Relaxed surfaces of Sr3Ni2O6 (I4/mmm)

Miller indices refer to the conventional cell with roughly a = 3.9 Å, c = 20.4 Å. A slab's termination, or an adsorbate's site, needn't be the most stable one. Unless it was free, the lattice is the bulk crystal's, which may come from another functional.

A (001) slab with OH added as an adsorbate (1 H, 8 Ni, 25 O and 12 Sr atoms, net moment 1.9 μB), relaxed in RPBE with the first 34 atoms held:
46
Lattice="3.8542 3.8542 0 -3.8542 3.8542 0 0 0 33.7696" pbc="T T F"
O -1.927 1.927 6.462
O 1.927 1.927 6.462
Sr 0 0 6.833
Sr 0 3.854 6.833
Ni -1.927 1.927 8.388
Ni 1.927 1.927 8.388
O 0 1.927 8.726
O -1.927 3.854 8.726
O 1.927 3.854 8.726
O 0 5.781 8.726
Sr 0 0 10.508
Sr 0 3.854 10.508
O 0 1.927 12.228
O -1.927 3.854 12.228
O 1.927 3.854 12.228
O 0 5.781 12.228
Ni -1.927 1.927 12.59
Ni 1.927 1.927 12.59
Sr 0 0 14.207
Sr 0 3.854 14.207
O -1.927 1.927 14.534
O 1.927 1.927 14.534
O 0 0 16.736
O 0 3.854 16.736
Sr -1.927 1.927 17.063
Sr 1.927 1.927 17.063
Ni 0 0 18.68
Ni 0 3.854 18.68
O 0 1.927 19.042
O -1.927 3.854 19.042
O 1.927 3.854 19.042
O 0 5.781 19.042
Sr -1.927 1.927 20.762
Sr 1.927 1.927 20.762
O 0 5.781 22.404
O -1.927 3.854 22.521
O 1.927 3.854 22.521
O 0 1.924 22.621
Ni 0 3.914 22.845
Ni 0 7.659 22.847
Sr -1.791 1.934 24.669
Sr 1.791 1.934 24.669
O 0 4.022 24.655
O 0 7.524 24.655
O 0 1.942 26.465
H 0 2.228 27.39

A (101) slab (12 Ni, 36 O and 18 Sr atoms), relaxed in r2SCAN:
66
Lattice="3.7733 0 0 0 20.5085 0 0 0 25.8938" pbc="T T F"
O 0 2.083 7.611
O 1.887 12.337 7.611
Ni 1.887 2.561 7.826
Ni 0 12.815 7.826
O 1.887 4.269 8.367
O 0 14.523 8.367
Sr 1.887 6.651 8.782
Sr 0 16.905 8.782
O 0 8.414 8.88
O 1.887 18.668 8.88
Sr 0 0.005 9.119
Sr 1.887 10.259 9.119
O 1.887 1.607 9.552
O 0 11.861 9.552
Sr 0 3.579 9.995
Sr 1.887 13.833 9.995
O 0 6.044 10.395
O 1.887 16.298 10.395
Ni 0 7.964 10.707
Ni 1.887 18.218 10.707
O 1.887 8.283 10.753
O 0 18.537 10.753
O 0 1.283 11.355
Ni 1.887 1.608 11.444
O 1.887 11.537 11.355
Ni 0 11.863 11.444
O 1.887 3.516 11.835
O 0 13.77 11.835
Sr 1.887 5.999 12.319
Sr 0 16.253 12.319
O 0 7.881 12.627
O 1.887 18.135 12.627
Sr 1.887 9.56 12.947
Sr 0 19.814 12.947
O 1.887 0.985 13.267
O 0 11.239 13.267
Sr 0 2.867 13.575
Sr 1.887 13.121 13.575
O 0 5.35 14.059
O 1.887 15.604 14.059
Ni 0 7.257 14.449
Ni 1.887 17.512 14.449
O 1.887 7.583 14.539
O 0 17.837 14.539
O 0 0.583 15.14
O 1.887 10.837 15.14
Ni 1.887 0.902 15.186
Ni 0 11.156 15.186
O 1.887 2.822 15.499
O 0 13.076 15.499
Sr 1.887 5.287 15.899
Sr 0 15.541 15.899
O 0 7.259 16.342
O 1.887 17.513 16.342
Sr 1.887 8.861 16.775
Sr 0 19.115 16.775
O 1.887 0.452 17.014
O 0 10.706 17.014
Sr 0 2.215 17.112
Sr 1.887 12.469 17.112
O 0 4.597 17.527
O 1.887 14.851 17.527
Ni 0 6.305 18.067
Ni 1.887 16.559 18.067
O 1.887 6.783 18.282
O 0 17.037 18.282
